Relaxed crystal structures

ZnMn3O6 (R3), relaxed in r2SCAN:
{"group": "R3", "cell": {"a": 4.953, "c": 13.885}, "sites": [["Zn", "3a", 0, 0, 0], ["Mn", "3a", 0, 0, 0.208], ["Mn", "3a", 0, 0, 0.5257], ["Mn", "3a", 0, 0, 0.7284], ["O", "9b", 0.0145, 0.3751, 0.7912], ["O", "9b", 0.0404, 0.6924, 0.2771]]}

CuMn4Ge3O12 (P1), relaxed in r2SCAN:
{"group": "P1", "cell": {"a": 5.017, "b": 4.947, "c": 9.834, "alpha": 75.04, "beta": 92.11, "gamma": 119.88}, "sites": [["Cu", "1a", 0.711, 0.372, 0.955], ["Mn", "1a", 0.9263, 0.847, 0.2279], ["Mn", "1a", 0.8372, 0.6359, 0.5375], ["Mn", "1a", 0.3168, 0.633, 0.0356], ["Mn", "1a", 0.2026, 0.3653, 0.4478], ["Ge", "1a", 0.5811, 0.1589, 0.2545], ["Ge", "1a", 0.4571, 0.8434, 0.7297], ["Ge", "1a", 0.112, 0.1563, 0.7611], ["O", "1a", 0.2125, 0.7917, 0.3522], ["O", "1a", 0.8552, 0.0484, 0.3543], ["O", "1a", 0.6053, 0.4427, 0.3534], ["O", "1a", 0.8254, 0.2066, 0.6335], ["O", "1a", 0.1839, 0.9563, 0.6319], ["O", "1a", 0.4301, 0.559, 0.6299], ["O", "1a", 0.7432, 0.7864, 0.854], ["O", "1a", 0.3946, 0.056, 0.8592], ["O", "1a", 0.1361, 0.4479, 0.8553], ["O", "1a", 0.2908, 0.2104, 0.1349], ["O", "1a", 0.6526, 0.9623, 0.1242], ["O", "1a", 0.9055, 0.5585, 0.1267]]}

CuMgMn4Ge2O12 (P1), relaxed in r2SCAN:
{"group": "P1", "cell": {"a": 4.988, "b": 4.922, "c": 9.748, "alpha": 74.82, "beta": 91.38, "gamma": 119.88}, "sites": [["Mg", "1a", 0.681, 0.362, 0.957], ["Cu", "1a", 0.299, 0.6347, 0.036], ["Mn", "1a", 0.9008, 0.8475, 0.2274], ["Mn", "1a", 0.5583, 0.1651, 0.2515], ["Mn", "1a", 0.8098, 0.6457, 0.534], ["Mn", "1a", 0.1722, 0.3702, 0.4458], ["Ge", "1a", 0.4227, 0.8437, 0.7332], ["Ge", "1a", 0.0744, 0.1528, 0.7636], ["O", "1a", 0.1819, 0.7945, 0.3551], ["O", "1a", 0.8305, 0.0489, 0.3561], ["O", "1a", 0.5784, 0.4452, 0.356], ["O", "1a", 0.7944, 0.2142, 0.6326], ["O", "1a", 0.1517, 0.9575, 0.6323], ["O", "1a", 0.399, 0.5583, 0.6338], ["O", "1a", 0.7058, 0.7824, 0.8538], ["O", "1a", 0.3529, 0.0434, 0.8646], ["O", "1a", 0.087, 0.4399, 0.8615], ["O", "1a", 0.2792, 0.2263, 0.1262], ["O", "1a", 0.6212, 0.9498, 0.1251], ["O", "1a", 0.8854, 0.5619, 0.1275]]}

CuMn4Ti3O12 (P1), relaxed in r2SCAN:
{"group": "P1", "cell": {"a": 5.106, "b": 5.016, "c": 9.784, "alpha": 74.75, "beta": 91.93, "gamma": 119.98}, "sites": [["Cu", "1a", 0.711, 0.372, 0.955], ["Mn", "1a", 0.9247, 0.8508, 0.2202], ["Mn", "1a", 0.8373, 0.6448, 0.5278], ["Mn", "1a", 0.3207, 0.6384, 0.0243], ["Mn", "1a", 0.1963, 0.3636, 0.4497], ["Ti", "1a", 0.5776, 0.158, 0.2557], ["Ti", "1a", 0.4589, 0.858, 0.7098], ["Ti", "1a", 0.1014, 0.1453, 0.7736], ["O", "1a", 0.2005, 0.7833, 0.3489], ["O", "1a", 0.8618, 0.051, 0.3522], ["O", "1a", 0.6009, 0.4511, 0.3516], ["O", "1a", 0.8306, 0.2255, 0.6227], ["O", "1a", 0.1755, 0.9601, 0.6207], ["O", "1a", 0.4361, 0.566, 0.6192], ["O", "1a", 0.7335, 0.7786, 0.8541], ["O", "1a", 0.3927, 0.0524, 0.8633], ["O", "1a", 0.1291, 0.4503, 0.8578], ["O", "1a", 0.2804, 0.2215, 0.1282], ["O", "1a", 0.6483, 0.9508, 0.117], ["O", "1a", 0.9153, 0.5714, 0.1197]]}

CuMgMn3Ti3O12 (P1), relaxed in r2SCAN:
{"group": "P1", "cell": {"a": 5.087, "b": 5.006, "c": 9.71, "alpha": 74.66, "beta": 91.85, "gamma": 120.01}, "sites": [["Cu", "1a", 0.711, 0.372, 0.955], ["Mn", "1a", 0.9213, 0.846, 0.2257], ["Mg", "1a", 0.8367, 0.6462, 0.5258], ["Mn", "1a", 0.3217, 0.6376, 0.025], ["Mn", "1a", 0.1936, 0.3621, 0.4525], ["Ti", "1a", 0.5763, 0.1567, 0.2587], ["Ti", "1a", 0.4576, 0.8599, 0.7075], ["Ti", "1a", 0.0988, 0.144, 0.7748], ["O", "1a", 0.1945, 0.7801, 0.3564], ["O", "1a", 0.8571, 0.0433, 0.3591], ["O", "1a", 0.6, 0.4473, 0.3586], ["O", "1a", 0.8296, 0.2325, 0.623], ["O", "1a", 0.1664, 0.9531, 0.6212], ["O", "1a", 0.4426, 0.5658, 0.6201], ["O", "1a", 0.7293, 0.7796, 0.8564], ["O", "1a", 0.3885, 0.0483, 0.8655], ["O", "1a", 0.1269, 0.449, 0.86], ["O", "1a", 0.279, 0.2209, 0.1324], ["O", "1a", 0.6423, 0.9432, 0.1222], ["O", "1a", 0.9145, 0.5678, 0.1244]]}

MgZnMn3Ti3O12 (R3), relaxed in r2SCAN:
{"group": "R3", "cell": {"a": 5.097, "c": 27.214}, "sites": [["Mg", "3a", 0, 0, 0], ["Zn", "3a", 0, 0, 0.4994], ["Mn", "3a", 0, 0, 0.2449], ["Mn", "3a", 0, 0, 0.7461], ["Mn", "3a", 0, 0, 0.8545], ["Ti", "3a", 0, 0, 0.1088], ["Ti", "3a", 0, 0, 0.3562], ["Ti", "3a", 0, 0, 0.6068], ["O", "9b", 0.0021, 0.6181, 0.2212], ["O", "9b", 0.0087, 0.3762, 0.9721], ["O", "9b", 0.0139, 0.382, 0.4736], ["O", "9b", 0.0139, 0.6229, 0.7221]]}
